Relaxed point defects in Er4Zr3O12 (P-1)

Each is one defect in a periodic cell, named by the atoms that it adds and removes. Nearby atoms may have rearranged, and its site needn't be the most stable one. Unless it was free, the lattice is the bulk crystal's, which may come from another functional.

Te in place of one Zr atom (Er16O48TeZr11, charge -4), loosely relaxed in HSE06:
76
Lattice="7.3194 -6.2343 0.0047 7.2576 1.2885 -6.2786 10.5214 4.9459 6.2742" pbc="T T T"
Er 11.562 -3.189 -5.395
O 10.036 -1.525 -5.191
O 7.531 0.416 -4.372
Zr 8.23 -1.621 -4.192
Te 15.242 -2.035 -3.839
Er 11.495 -0.022 -3.822
O 11.281 -4.382 -3.588
O 10.443 1.908 -3.534
O 12.209 -2.002 -3.361
O 9.447 -0.592 -2.75
O 8.311 -3.016 -2.659
O 13.52 3.349 -2.72
Er 9.405 -4.895 -2.495
Er 8.5 1.397 -2.489
Er 14.506 1.476 -2.534
Zr 11.411 3.206 -2.132
O 14.493 -3.18 -2.008
O 5.809 0.812 -1.976
O 18.648 1.155 -1.951
Zr 12.47 -3.393 -1.925
O 12.28 1.022 -1.861
O 17.682 -1.129 -1.738
O 10.591 -3.429 -1.121
O 9.762 2.647 -1.054
O 15.912 2.871 -1.148
Er 9.091 -1.645 -0.865
Er 14.396 4.552 -0.873
O 6.844 -1.787 -0.839
Er 15.664 -1.716 -0.844
O 14.601 0.419 -0.579
O 20.721 0.449 -0.411
O 1.889 0.533 -0.385
O 8.194 0.492 -0.4
O 12.293 4.146 -0.401
O 13.104 -1.901 -0.307
Zr 18.699 -0.124 -0.171
Zr 12.56 0.046 -0.07
Zr 7.242 -6.154 0.012
Zr 6.21 -0.007 -0.022
O 6.315 -4.346 0.059
O 4.224 -0.514 0.336
O 10.6 -0.429 0.287
O 23.106 -0.561 0.404
O 5.554 1.92 0.468
O 16.785 -0.413 0.579
O 18.182 1.841 0.663
Er 10.664 -4.539 0.825
Er 9.669 1.594 0.841
O 11.953 1.727 0.909
Er 15.967 1.7 0.868
O 15.452 -2.841 1.061
O 9.339 -2.597 1.075
O 14.389 3.35 1.129
Zr 13.541 -2.766 1.776
O 19.064 -0.91 1.876
O 6.331 -0.495 1.942
Zr 12.527 3.391 1.948
O 12.77 -0.823 1.997
O 11.579 -3.211 2.396
Er 10.567 -1.309 2.493
Er 16.627 -1.341 2.496
Er 15.572 4.863 2.454
O 10.359 2.976 2.604
O 16.714 3.01 2.616
O 9.256 0.466 2.749
O 15.58 0.642 2.784
O 14.719 -1.857 3.495
O 13.663 4.353 3.517
O 12.565 2.044 3.59
Er 13.652 0.132 3.849
O 17.627 -0.46 4.225
Zr 10.493 1.683 4.192
Zr 16.741 1.507 4.384
O 14.8 1.628 5.112
Er 13.307 3.283 5.408
O 11.035 3.162 5.507

Mn in place of one Er atom (Er15MnO48Zr12, charge +4, atomic moments summing to 1.9 μB), loosely relaxed in r2SCAN:
76
Lattice="7.3194 -6.2343 0.0047 7.2576 1.2885 -6.2786 10.5214 4.9459 6.2742" pbc="T T T"
Er 11.709 -3.237 -5.437
O 10.169 -1.553 -5.108
Zr 14.545 -1.382 -4.594
Zr 8.319 -1.626 -4.227
O 7.633 0.506 -4.02
Er 11.467 -0.123 -3.778
O 11.28 -4.277 -3.581
O 12.668 -1.949 -3.646
O 9.936 1.833 -3.417
O 15.617 -0.78 -2.835
O 9.532 -0.53 -2.761
Mn 8.522 1.216 -2.686
O 8.373 -2.957 -2.637
O 13.665 3.204 -2.6
Er 9.427 -4.89 -2.468
O 14.799 -3.631 -2.538
Er 14.741 1.301 -2.442
Zr 12.511 -3.415 -2.058
O 12.285 0.9 -1.919
O 18.531 0.89 -1.926
O 5.562 0.789 -1.846
Zr 11.606 2.915 -1.847
O 10.715 -3.406 -1.115
O 15.978 2.805 -1.098
O 8.212 0.669 -1.029
O 9.819 2.97 -0.975
Er 15.431 -1.879 -0.927
O 13.174 -1.845 -0.872
Er 9.23 -1.703 -0.914
Er 14.474 4.534 -0.83
O 19.57 -1.868 -0.594
O 18.399 4.317 -0.509
O 7.026 -1.851 -0.442
O 1.962 0.503 -0.364
O 20.801 0.538 -0.387
O 14.604 0.422 -0.299
Zr 12.521 -0.079 0.009
Zr 18.875 0.035 -0.012
Zr 6.153 0.071 -0.044
O 16.738 -0.471 0.28
O 10.519 -0.446 0.359
O 4.28 -0.467 0.493
O 23.188 -0.508 0.461
O 6.699 -4.322 0.563
O 5.64 1.929 0.64
O 11.942 1.839 0.655
Er 10.677 -4.503 0.834
Er 9.689 1.702 0.838
O 18.21 1.808 0.795
Er 15.949 1.799 0.909
O 15.382 -2.88 1.122
O 9.227 -2.807 1.062
O 14.363 3.389 1.144
O 12.756 -1.015 1.927
O 18.982 -0.922 1.908
O 6.556 -0.737 1.908
Zr 12.495 3.343 2.03
Zr 13.602 -2.959 2.134
Er 16.623 -1.362 2.422
Er 10.413 -1.409 2.459
Er 15.484 4.871 2.486
O 10.407 2.968 2.64
O 9.34 0.537 2.719
O 16.75 3.089 2.729
O 11.449 -3.397 2.753
O 15.647 0.638 2.753
O 13.621 4.343 3.54
O 14.786 -1.875 3.566
O 12.581 1.949 3.631
Er 13.712 0.077 3.817
Zr 10.523 1.585 4.218
Zr 16.792 1.613 4.244
O 17.565 -0.404 4.315
O 14.987 1.618 5.158
Er 13.374 3.252 5.458
Zr 17.823 -1.235 6.171

Mn in place of one Er atom (Er15MnO48Zr12, charge -2, atomic moments summing to 4 μB), loosely relaxed in r2SCAN:
76
Lattice="7.3194 -6.2343 0.0047 7.2576 1.2885 -6.2786 10.5214 4.9459 6.2742" pbc="T T T"
Zr 14.631 -4.851 -6.171
Er 11.662 -3.236 -5.432
O 10.108 -1.567 -5.145
O 7.419 0.27 -4.358
Zr 14.596 -1.733 -4.189
Zr 8.289 -1.615 -4.155
Er 11.415 -0.091 -3.805
O 11.324 -4.353 -3.575
O 12.496 -2.012 -3.583
O 10.455 1.911 -3.542
Mn 8.502 1.557 -3.174
O 9.468 -0.547 -2.753
O 15.794 -0.665 -2.709
O 13.638 3.203 -2.68
O 14.66 -3.121 -2.612
O 8.375 -3.001 -2.625
Er 9.468 -4.883 -2.457
Er 14.706 1.29 -2.466
Zr 12.532 -3.402 -1.998
Zr 11.535 2.876 -2.02
O 5.753 0.84 -1.866
O 12.316 0.89 -1.916
O 18.543 0.913 -1.934
O 10.705 -3.371 -1.118
O 15.971 2.829 -1.105
O 9.809 2.963 -1.012
Er 9.096 -1.562 -0.856
O 6.846 -1.777 -0.829
Er 15.467 -1.779 -0.844
Er 14.444 4.543 -0.835
O 13.202 -1.875 -0.708
O 19.544 -1.863 -0.669
O 2.015 0.495 -0.451
O 14.55 0.496 -0.38
O 20.788 0.514 -0.386
O 8.192 0.425 -0.094
Zr 6.252 0.008 -0.006
Zr 12.589 -0.015 0
Zr 18.827 -0.013 -0.011
O 4.27 -0.538 0.445
O 10.618 -0.49 0.359
O 16.863 -0.515 0.386
O 23.141 -0.446 0.399
O 6.589 -4.197 0.485
O 11.967 1.845 0.715
O 18.215 1.847 0.715
O 5.578 1.903 0.695
Er 9.659 1.692 0.813
Er 10.639 -4.52 0.854
Er 15.964 1.691 0.858
O 9.134 -2.763 1.087
O 15.403 -2.848 1.141
O 14.393 3.398 1.119
O 12.837 -0.929 1.944
O 19.104 -0.914 1.93
O 6.534 -1.023 1.968
Zr 12.548 3.344 2.04
Zr 13.574 -2.916 2.067
Er 10.389 -1.335 2.425
Er 16.676 -1.344 2.459
Er 15.628 4.868 2.455
O 11.491 -3.194 2.729
O 9.342 0.608 2.739
O 15.586 0.586 2.721
O 10.451 3.009 2.655
O 16.704 2.954 2.673
O 13.72 4.311 3.54
O 14.794 -1.9 3.572
O 12.609 1.925 3.591
Er 13.707 0.052 3.832
Zr 10.535 1.628 4.226
O 17.581 -0.378 4.321
Zr 16.787 1.571 4.28
O 14.916 1.548 5.133
Er 13.392 3.259 5.44
O 11.141 3.133 5.548

Mn in place of one Er atom (Er15MnO48Zr12, charge +3, atomic moments summing to 1 μB), loosely relaxed in r2SCAN:
76
Lattice="7.3194 -6.2343 0.0047 7.2576 1.2885 -6.2786 10.5214 4.9459 6.2742" pbc="T T T"
Zr 7.258 1.261 -6.254
O 13.945 -3.061 -5.641
Er 11.688 -3.259 -5.426
O 10.144 -1.492 -5.014
Zr 14.532 -1.391 -4.596
O 7.383 0.257 -4.446
Zr 8.215 -1.569 -4.259
Er 11.455 -0.076 -3.816
O 12.682 -1.943 -3.577
O 11.322 -4.286 -3.548
O 10.231 1.898 -3.415
O 15.621 -0.816 -2.816
O 14.943 -3.92 -2.696
O 13.656 3.197 -2.673
O 8.424 -2.87 -2.619
O 9.409 -0.244 -2.647
Er 9.42 -4.891 -2.446
Er 14.723 1.293 -2.43
Mn 8.908 1.476 -2.199
Zr 12.488 -3.404 -2.014
Zr 11.692 2.923 -2.031
O 5.699 0.832 -1.864
O 12.298 0.901 -1.941
O 18.514 0.871 -1.928
O 9.712 2.689 -1.154
O 10.724 -3.371 -1.1
O 15.955 2.806 -1.109
Er 9.207 -1.678 -0.874
O 13.241 -1.876 -0.807
Er 15.437 -1.614 -0.787
Er 14.431 4.544 -0.835
O 19.45 -1.868 -0.694
O 8.26 0.713 -0.692
O 7.024 -1.874 -0.409
O 14.537 0.454 -0.355
O 20.774 0.536 -0.388
O 1.971 0.515 -0.349
Zr 12.55 -0.006 -0.004
Zr 18.834 0.03 0.023
Zr 6.2 0.083 -0.02
O 4.308 -0.47 0.437
O 16.861 -0.499 0.394
O 10.545 -0.447 0.369
O 23.093 -0.439 0.35
O 5.635 1.921 0.649
O 11.934 1.867 0.666
O 18.166 1.91 0.691
Er 10.674 -4.518 0.854
Er 9.707 1.691 0.947
Er 15.911 1.71 0.89
O 15.447 -2.856 1.089
O 9.221 -2.802 1.069
O 14.375 3.408 1.125
O 12.803 -0.961 1.913
O 19.09 -0.923 1.939
O 6.523 -0.75 1.926
Zr 13.637 -2.887 2.057
Zr 12.556 3.335 2.085
Er 15.614 4.887 2.42
Er 10.424 -1.382 2.451
Er 16.713 -1.339 2.473
O 11.518 -3.292 2.685
O 9.316 0.525 2.722
O 10.442 2.96 2.668
O 15.627 0.597 2.773
O 16.689 2.991 2.759
O 14.792 -1.911 3.545
O 12.63 1.916 3.616
O 13.7 4.349 3.57
Er 13.728 0.057 3.83
O 17.62 -0.338 4.312
Zr 10.532 1.576 4.257
Zr 16.801 1.586 4.268
O 14.991 1.599 5.199
Er 13.401 3.252 5.433
O 11.17 3.084 5.536

Mn in place of one Er atom (Er15MnO48Zr12, charge +2, atomic moments summing to 2 μB), relaxed in r2SCAN:
76
Lattice="7.3194 -6.2343 0.0047 7.2576 1.2885 -6.2786 10.5214 4.9459 6.2742" pbc="T T T"
Er 11.634 -3.246 -5.434
O 10.102 -1.524 -5.147
O 7.56 0.341 -4.36
Zr 14.47 -1.716 -4.323
Zr 8.319 -1.607 -4.125
Er 11.372 -0.065 -3.832
O 12.433 -1.951 -3.629
O 11.364 -4.331 -3.521
O 10.355 1.897 -3.549
O 14.565 -3.191 -2.976
O 9.514 -0.612 -2.659
O 13.646 3.194 -2.7
O 8.37 -3.016 -2.567
Er 9.476 -4.884 -2.424
Er 14.656 1.331 -2.444
Er 8.467 1.374 -2.408
O 15.653 -0.852 -2.174
Zr 12.607 -3.355 -2.065
Zr 11.507 2.865 -2.021
O 5.978 0.889 -1.901
O 12.341 0.897 -1.91
O 18.536 0.929 -1.935
O 10.784 -3.335 -1.062
O 9.778 2.641 -1.081
O 15.939 2.771 -1.107
Er 14.419 4.537 -0.861
Er 9.121 -1.722 -0.804
O 13.428 -1.711 -0.848
O 6.884 -1.858 -0.65
O 19.488 -1.883 -0.677
Mn 15.256 -1.128 -0.507
O 1.953 0.535 -0.358
O 20.796 0.485 -0.44
O 8.231 0.485 -0.334
O 14.535 0.452 -0.154
Zr 6.279 -0.005 0.011
Zr 12.428 -0.038 -0.023
Zr 18.865 0.015 -0.034
Zr 17.771 6.2 0.001
O 16.796 -0.432 0.242
O 4.303 -0.48 0.401
O 10.545 -0.504 0.408
O 23.12 -0.491 0.406
O 6.599 -4.285 0.487
O 11.971 1.801 0.719
O 5.69 1.94 0.655
O 15.3 -2.361 0.811
Er 9.693 1.635 0.819
O 18.247 1.829 0.793
Er 10.722 -4.547 0.857
Er 16.019 1.828 0.946
O 14.38 3.416 1.119
O 9.137 -2.783 1.277
O 12.733 -0.956 1.922
O 19.045 -0.915 1.918
O 6.609 -0.95 1.993
Zr 12.546 3.357 2.031
Zr 13.537 -2.898 2.062
Er 16.723 -1.286 2.433
Er 10.471 -1.358 2.475
Er 15.637 4.902 2.48
O 10.342 2.959 2.574
O 11.542 -3.234 2.695
O 9.265 0.491 2.73
O 15.626 0.612 2.721
O 16.734 3.013 2.742
O 14.815 -1.933 3.474
O 13.707 4.334 3.543
O 12.575 1.937 3.568
Er 13.726 0.082 3.786
Zr 10.491 1.61 4.176
O 17.562 -0.417 4.319
Zr 16.798 1.562 4.321
O 14.908 1.545 5.139
Er 13.385 3.249 5.43
O 11.097 3.103 5.488

Mn in place of one Er atom (Er15MnO48Zr12, charge +1, atomic moments summing to 2.9 μB), loosely relaxed in r2SCAN:
76
Lattice="7.3194 -6.2343 0.0047 7.2576 1.2885 -6.2786 10.5214 4.9459 6.2742" pbc="T T T"
Zr 7.25 1.285 -6.271
Er 11.662 -3.24 -5.426
O 10.101 -1.533 -5.151
O 7.554 0.344 -4.352
Zr 14.512 -1.683 -4.221
Zr 8.31 -1.609 -4.143
Er 11.376 -0.062 -3.829
O 12.441 -1.947 -3.608
O 10.346 1.892 -3.554
O 11.361 -4.334 -3.526
O 14.567 -3.195 -2.91
O 9.511 -0.617 -2.67
O 13.634 3.216 -2.682
O 8.373 -3.014 -2.588
Er 9.473 -4.883 -2.426
O 15.653 -0.74 -2.353
Er 14.671 1.315 -2.434
Er 8.468 1.364 -2.404
Zr 12.6 -3.366 -2.055
Zr 11.511 2.878 -2.038
O 5.968 0.879 -1.898
O 12.318 0.899 -1.908
O 18.532 0.939 -1.933
O 10.773 -3.345 -1.067
O 9.759 2.689 -1.098
O 15.948 2.799 -1.109
Er 14.41 4.538 -0.855
O 13.413 -1.76 -0.836
Er 9.124 -1.714 -0.805
O 19.484 -1.89 -0.659
O 6.881 -1.844 -0.692
Mn 15.288 -1.249 -0.585
O 1.959 0.535 -0.361
O 20.787 0.494 -0.415
O 14.561 0.427 -0.255
O 8.238 0.487 -0.334
Zr 6.274 -0.005 0.022
Zr 12.471 -0.038 -0.003
Zr 18.848 0.005 -0.026
O 16.815 -0.511 0.214
O 4.299 -0.49 0.396
O 10.565 -0.511 0.409
O 23.121 -0.483 0.408
O 6.634 -4.283 0.557
O 11.974 1.808 0.721
O 5.673 1.918 0.682
Er 9.688 1.669 0.815
O 18.217 1.82 0.787
Er 10.723 -4.534 0.865
O 15.307 -2.461 0.911
Er 15.986 1.791 0.91
O 14.382 3.408 1.122
O 9.129 -2.789 1.241
O 12.761 -0.946 1.936
O 19.05 -0.904 1.927
O 6.583 -0.937 1.979
Zr 12.541 3.361 2.035
Zr 13.577 -2.887 2.069
Er 16.681 -1.308 2.41
Er 10.41 -1.364 2.503
Er 15.639 4.898 2.473
O 10.377 2.981 2.58
O 11.518 -3.225 2.693
O 9.275 0.544 2.718
O 15.612 0.609 2.708
O 16.726 3.005 2.717
O 14.809 -1.909 3.528
O 13.711 4.337 3.544
O 12.585 1.945 3.576
Er 13.717 0.076 3.805
Zr 10.495 1.62 4.176
O 17.551 -0.405 4.327
Zr 16.798 1.573 4.296
O 14.923 1.544 5.143
Er 13.384 3.251 5.432
O 11.105 3.11 5.501

Mn in place of one Er atom (Er15MnO48Zr12, charge +2, atomic moments summing to 2.1 μB), relaxed in HSE06:
76
Lattice="7.3194 -6.2343 0.0047 7.2576 1.2885 -6.2786 10.5214 4.9459 6.2742" pbc="T T T"
Zr 7.307 1.306 -6.197
O 13.956 -3.093 -5.566
Er 11.697 -3.249 -5.447
O 10.157 -1.502 -5.086
Zr 14.531 -1.378 -4.598
Zr 8.302 -1.537 -4.217
O 7.728 0.491 -4.17
Er 11.456 -0.026 -3.866
O 11.288 -4.262 -3.585
O 12.647 -1.892 -3.642
O 10.192 1.901 -3.588
O 15.589 -0.796 -2.827
O 9.607 -0.393 -2.661
O 8.394 -2.867 -2.622
O 13.63 3.225 -2.648
Er 9.417 -4.86 -2.454
O 14.747 -3.627 -2.457
Mn 8.785 1.313 -2.473
Er 14.698 1.315 -2.433
Zr 12.485 -3.31 -2.086
Zr 11.579 2.913 -2.055
O 12.301 0.943 -1.964
O 5.731 0.948 -1.904
O 18.514 0.927 -1.916
O 9.673 2.585 -1.249
O 10.724 -3.354 -1.135
O 15.962 2.82 -1.113
Er 9.193 -1.628 -0.873
O 13.178 -1.82 -0.822
Er 15.397 -1.706 -0.833
Er 14.406 4.548 -0.833
O 19.41 -1.871 -0.718
O 8.192 0.552 -0.728
O 18.405 4.345 -0.591
O 6.975 -1.925 -0.422
O 1.979 0.518 -0.389
O 14.521 0.476 -0.356
O 20.798 0.491 -0.396
Zr 6.251 0.11 -0.051
Zr 12.548 0.013 -0.014
Zr 18.814 0.024 0.013
O 16.854 -0.528 0.338
O 4.329 -0.469 0.355
O 23.181 -0.518 0.426
O 10.556 -0.447 0.395
O 5.657 1.901 0.707
O 11.895 1.871 0.677
Er 10.701 -4.5 0.815
Er 9.655 1.653 0.835
O 18.206 1.855 0.797
Er 15.933 1.729 0.864
O 9.209 -2.78 1.067
O 15.418 -2.849 1.095
O 14.342 3.409 1.129
O 12.816 -0.944 1.911
O 19.064 -0.93 1.934
O 6.559 -0.722 1.885
Zr 13.616 -2.893 2.092
Zr 12.514 3.336 2.064
Er 10.411 -1.361 2.446
Er 16.691 -1.333 2.443
Er 15.537 4.907 2.471
O 11.505 -3.263 2.676
O 9.314 0.554 2.718
O 15.651 0.634 2.75
O 10.423 2.979 2.664
O 16.728 3.082 2.72
O 14.794 -1.888 3.552
O 12.602 1.951 3.63
O 13.678 4.367 3.552
Er 13.728 0.069 3.826
Zr 10.513 1.612 4.226
Zr 16.811 1.626 4.232
O 17.599 -0.316 4.367
O 14.996 1.582 5.161
Er 13.399 3.269 5.438

Mn in place of one Er atom (Er15MnO48Zr12, charge +1, atomic moments summing to 3 μB), loosely relaxed in HSE06:
76
Lattice="7.3194 -6.2343 0.0047 7.2576 1.2885 -6.2786 10.5214 4.9459 6.2742" pbc="T T T"
Zr 7.294 1.301 -6.195
O 13.944 -3.084 -5.595
Er 11.697 -3.245 -5.441
O 10.138 -1.523 -5.083
Zr 14.55 -1.427 -4.511
Zr 8.287 -1.517 -4.199
O 7.635 0.494 -4.211
Er 11.419 -0.058 -3.827
O 11.337 -4.286 -3.587
O 12.633 -1.919 -3.621
O 10.172 1.931 -3.56
O 15.664 -0.7 -2.811
O 9.524 -0.388 -2.674
O 13.63 3.232 -2.663
O 8.401 -2.884 -2.626
O 14.787 -3.431 -2.486
Er 9.456 -4.853 -2.448
Er 14.709 1.322 -2.437
Mn 8.721 1.423 -2.438
Zr 12.592 -3.399 -2.073
Zr 11.581 2.918 -2.075
O 12.281 0.948 -1.962
O 18.522 0.934 -1.924
O 5.601 0.789 -1.847
O 9.674 2.638 -1.23
O 10.757 -3.368 -1.139
O 15.97 2.834 -1.112
Er 15.405 -1.779 -0.909
Er 9.202 -1.644 -0.877
O 13.184 -1.831 -0.811
Er 14.405 4.551 -0.839
O 19.415 -1.867 -0.731
O 8.171 0.611 -0.679
O 18.414 4.349 -0.604
O 6.987 -1.938 -0.442
O 1.976 0.517 -0.394
O 14.508 0.513 -0.361
O 20.798 0.497 -0.399
Zr 6.238 0.066 -0.063
Zr 12.565 0.007 -0.013
Zr 18.808 0.032 0.013
O 16.856 -0.528 0.318
O 4.3 -0.49 0.433
O 23.17 -0.52 0.398
O 10.556 -0.45 0.388
O 5.674 1.896 0.69
O 11.895 1.868 0.687
Er 10.714 -4.509 0.803
Er 9.653 1.653 0.834
O 18.204 1.856 0.792
Er 15.937 1.72 0.857
O 9.208 -2.796 1.077
O 15.432 -2.841 1.091
O 14.343 3.402 1.122
O 12.832 -0.932 1.911
O 19.077 -0.919 1.921
O 6.564 -0.784 1.909
Zr 13.625 -2.89 2.067
Zr 12.514 3.34 2.063
Er 10.403 -1.355 2.443
Er 16.689 -1.324 2.422
Er 15.546 4.883 2.469
O 11.519 -3.252 2.658
O 9.327 0.583 2.72
O 15.643 0.629 2.741
O 10.432 2.999 2.668
O 16.734 3.058 2.718
O 14.797 -1.886 3.547
O 13.66 4.35 3.545
O 12.603 1.945 3.624
Er 13.733 0.074 3.829
Zr 10.524 1.62 4.224
Zr 16.825 1.609 4.245
O 17.599 -0.321 4.343
O 14.996 1.588 5.159
Er 13.405 3.275 5.449

Mn in place of one Er atom (Er15MnO48Zr12, atomic moments summing to 3.9 μB), loosely relaxed in HSE06:
76
Lattice="7.3194 -6.2343 0.0047 7.2576 1.2885 -6.2786 10.5214 4.9459 6.2742" pbc="T T T"
Zr 7.262 1.284 -6.244
O 13.966 -3.084 -5.555
Er 11.704 -3.24 -5.429
O 10.127 -1.517 -5.103
O 7.47 0.342 -4.372
Zr 8.257 -1.563 -4.241
Zr 14.609 -1.695 -4.147
Er 11.414 -0.073 -3.826
O 11.347 -4.319 -3.573
O 12.537 -1.959 -3.561
O 10.196 1.905 -3.522
O 8.412 -2.939 -2.682
O 15.776 -0.669 -2.694
O 9.452 -0.426 -2.686
O 13.619 3.212 -2.672
O 14.746 -3.233 -2.606
Er 14.703 1.309 -2.458
Er 9.467 -4.877 -2.448
Mn 8.736 1.335 -2.384
Zr 12.57 -3.414 -2.026
O 12.255 0.931 -1.953
Zr 11.533 2.922 -2.044
O 5.679 0.805 -1.852
O 18.527 0.917 -1.945
O 10.725 -3.391 -1.109
O 15.964 2.821 -1.132
O 9.77 2.882 -1.068
Er 9.137 -1.687 -0.865
Er 14.403 4.534 -0.853
O 6.908 -1.828 -0.761
Er 15.451 -1.775 -0.834
O 13.188 -1.866 -0.749
O 19.479 -1.841 -0.723
O 8.196 0.647 -0.605
O 1.969 0.498 -0.382
O 14.495 0.5 -0.382
O 20.775 0.535 -0.378
Zr 6.254 0.002 -0.046
Zr 12.552 -0.017 -0.012
Zr 18.819 0.012 -0.002
O 4.306 -0.494 0.44
O 10.543 -0.474 0.358
O 16.853 -0.502 0.377
O 23.121 -0.474 0.351
O 11.935 1.839 0.715
O 5.655 1.865 0.709
O 18.195 1.873 0.708
Er 10.698 -4.54 0.84
Er 9.673 1.69 0.823
Er 15.931 1.693 0.833
O 15.412 -2.85 1.137
O 9.134 -2.823 1.114
O 14.36 3.409 1.112
O 6.603 -0.974 1.916
O 12.808 -0.945 1.917
O 19.095 -0.92 1.923
Zr 13.596 -2.91 2.072
Zr 12.539 3.339 2.06
Er 10.392 -1.356 2.432
Er 16.678 -1.338 2.445
Er 15.615 4.892 2.436
O 16.707 2.993 2.645
O 11.494 -3.254 2.665
O 9.318 0.585 2.701
O 15.597 0.605 2.716
O 10.445 2.996 2.653
O 13.696 4.333 3.545
O 14.778 -1.893 3.555
O 12.613 1.932 3.61
Er 13.718 0.059 3.833
Zr 10.523 1.603 4.204
Zr 16.799 1.621 4.202
O 17.58 -0.329 4.33
O 14.984 1.562 5.155
Er 13.404 3.262 5.435
O 11.151 3.081 5.561

Mn in place of one Er atom (Er15MnO48Zr12, charge -1, atomic moments summing to 4.8 μB), loosely relaxed in HSE06:
76
Lattice="7.3194 -6.2343 0.0047 7.2576 1.2885 -6.2786 10.5214 4.9459 6.2742" pbc="T T T"
Zr 7.256 1.282 -6.252
O 13.945 -3.071 -5.59
Er 11.689 -3.236 -5.435
O 10.11 -1.536 -5.158
O 7.493 0.344 -4.38
Zr 14.581 -1.659 -4.177
Zr 8.297 -1.57 -4.176
Er 11.377 -0.056 -3.826
O 11.332 -4.331 -3.581
O 12.491 -1.957 -3.604
O 10.381 1.92 -3.553
O 14.664 -3.108 -2.654
O 9.493 -0.587 -2.728
O 15.772 -0.638 -2.702
O 13.616 3.219 -2.658
O 8.372 -2.998 -2.646
Mn 8.564 1.385 -2.457
Er 9.469 -4.883 -2.434
Er 14.695 1.315 -2.448
Zr 12.55 -3.373 -2.056
Zr 11.512 2.887 -2.062
O 5.761 0.86 -1.871
O 12.291 0.911 -1.931
O 18.53 0.926 -1.939
O 10.728 -3.393 -1.118
O 15.97 2.824 -1.126
O 9.743 2.887 -1.082
Er 15.446 -1.763 -0.85
Er 9.131 -1.653 -0.857
Er 14.391 4.533 -0.845
O 13.181 -1.864 -0.737
O 6.882 -1.847 -0.746
O 19.475 -1.846 -0.703
O 1.962 0.505 -0.372
O 8.215 0.518 -0.396
O 14.517 0.502 -0.37
O 20.783 0.519 -0.39
Zr 6.275 0.005 -0.029
Zr 12.565 -0.012 -0.006
Zr 18.822 0.009 -0.001
O 4.3 -0.51 0.4
O 10.586 -0.499 0.378
O 16.86 -0.504 0.37
O 23.121 -0.485 0.367
O 11.937 1.847 0.705
O 5.656 1.859 0.74
O 18.21 1.858 0.735
Er 9.659 1.681 0.803
Er 15.957 1.7 0.841
Er 10.718 -4.538 0.851
O 9.131 -2.826 1.124
O 15.41 -2.835 1.132
O 14.371 3.405 1.117
O 6.574 -0.962 1.937
O 12.843 -0.928 1.928
O 19.099 -0.919 1.93
Zr 12.539 3.342 2.046
Zr 13.593 -2.907 2.08
Er 10.383 -1.352 2.437
Er 16.676 -1.341 2.436
Er 15.625 4.894 2.446
O 10.45 3.003 2.637
O 11.512 -3.204 2.684
O 9.321 0.603 2.708
O 15.603 0.604 2.712
O 16.718 3 2.664
O 13.708 4.33 3.544
O 14.79 -1.897 3.565
O 12.613 1.929 3.589
Er 13.722 0.059 3.827
Zr 10.521 1.61 4.187
Zr 16.803 1.604 4.215
O 17.559 -0.362 4.333
O 14.97 1.547 5.145
Er 13.401 3.256 5.432
O 11.136 3.106 5.509

Mn in place of one Er atom (Er15MnO48Zr12, charge -2, atomic moments summing to 4.1 μB), loosely relaxed in HSE06:
76
Lattice="7.3194 -6.2343 0.0047 7.2576 1.2885 -6.2786 10.5214 4.9459 6.2742" pbc="T T T"
Zr 14.625 -4.855 -6.181
Er 11.663 -3.237 -5.435
O 10.104 -1.56 -5.148
O 7.427 0.25 -4.372
Zr 14.594 -1.729 -4.187
Zr 8.292 -1.627 -4.153
Er 11.416 -0.085 -3.811
O 11.329 -4.351 -3.572
O 12.497 -2.009 -3.596
O 10.465 1.913 -3.548
Mn 8.5 1.515 -3.099
O 9.475 -0.563 -2.751
O 15.786 -0.658 -2.709
O 13.635 3.205 -2.675
O 14.653 -3.102 -2.61
O 8.37 -3.002 -2.619
Er 9.47 -4.885 -2.459
Er 14.705 1.293 -2.46
Zr 12.532 -3.39 -2.013
Zr 11.533 2.884 -2.031
O 5.764 0.86 -1.863
O 12.313 0.901 -1.907
O 18.538 0.922 -1.925
O 10.713 -3.379 -1.117
O 15.978 2.827 -1.105
O 9.808 2.951 -1.023
O 6.843 -1.768 -0.839
Er 15.46 -1.778 -0.846
Er 9.096 -1.566 -0.849
Er 14.439 4.545 -0.829
O 13.191 -1.863 -0.72
O 19.536 -1.854 -0.685
O 2.01 0.488 -0.455
O 14.545 0.494 -0.377
O 20.783 0.511 -0.387
O 8.191 0.426 -0.109
Zr 6.253 0.011 -0.007
Zr 12.586 -0.013 0.001
Zr 18.827 -0.015 -0.011
O 4.276 -0.536 0.436
O 10.618 -0.482 0.366
O 16.867 -0.513 0.384
O 23.139 -0.44 0.405
O 6.587 -4.198 0.487
O 11.97 1.842 0.726
O 18.221 1.833 0.734
O 5.589 1.896 0.716
Er 10.644 -4.527 0.85
Er 9.66 1.691 0.811
Er 15.968 1.687 0.858
O 9.131 -2.759 1.096
O 15.398 -2.84 1.141
O 14.388 3.403 1.12
O 12.842 -0.933 1.939
O 19.109 -0.926 1.923
O 6.536 -1.024 1.963
Zr 12.549 3.338 2.048
Zr 13.575 -2.917 2.079
Er 10.386 -1.334 2.43
Er 16.673 -1.342 2.457
Er 15.632 4.87 2.457
O 10.453 3.009 2.65
O 11.497 -3.188 2.725
O 9.343 0.611 2.74
O 15.589 0.586 2.722
O 16.705 2.949 2.668
O 13.717 4.307 3.536
O 14.791 -1.902 3.574
O 12.606 1.922 3.593
Er 13.71 0.05 3.833
Zr 10.535 1.632 4.216
O 17.577 -0.367 4.319
Zr 16.786 1.576 4.274
O 14.919 1.543 5.128
Er 13.386 3.258 5.439
O 11.139 3.131 5.53
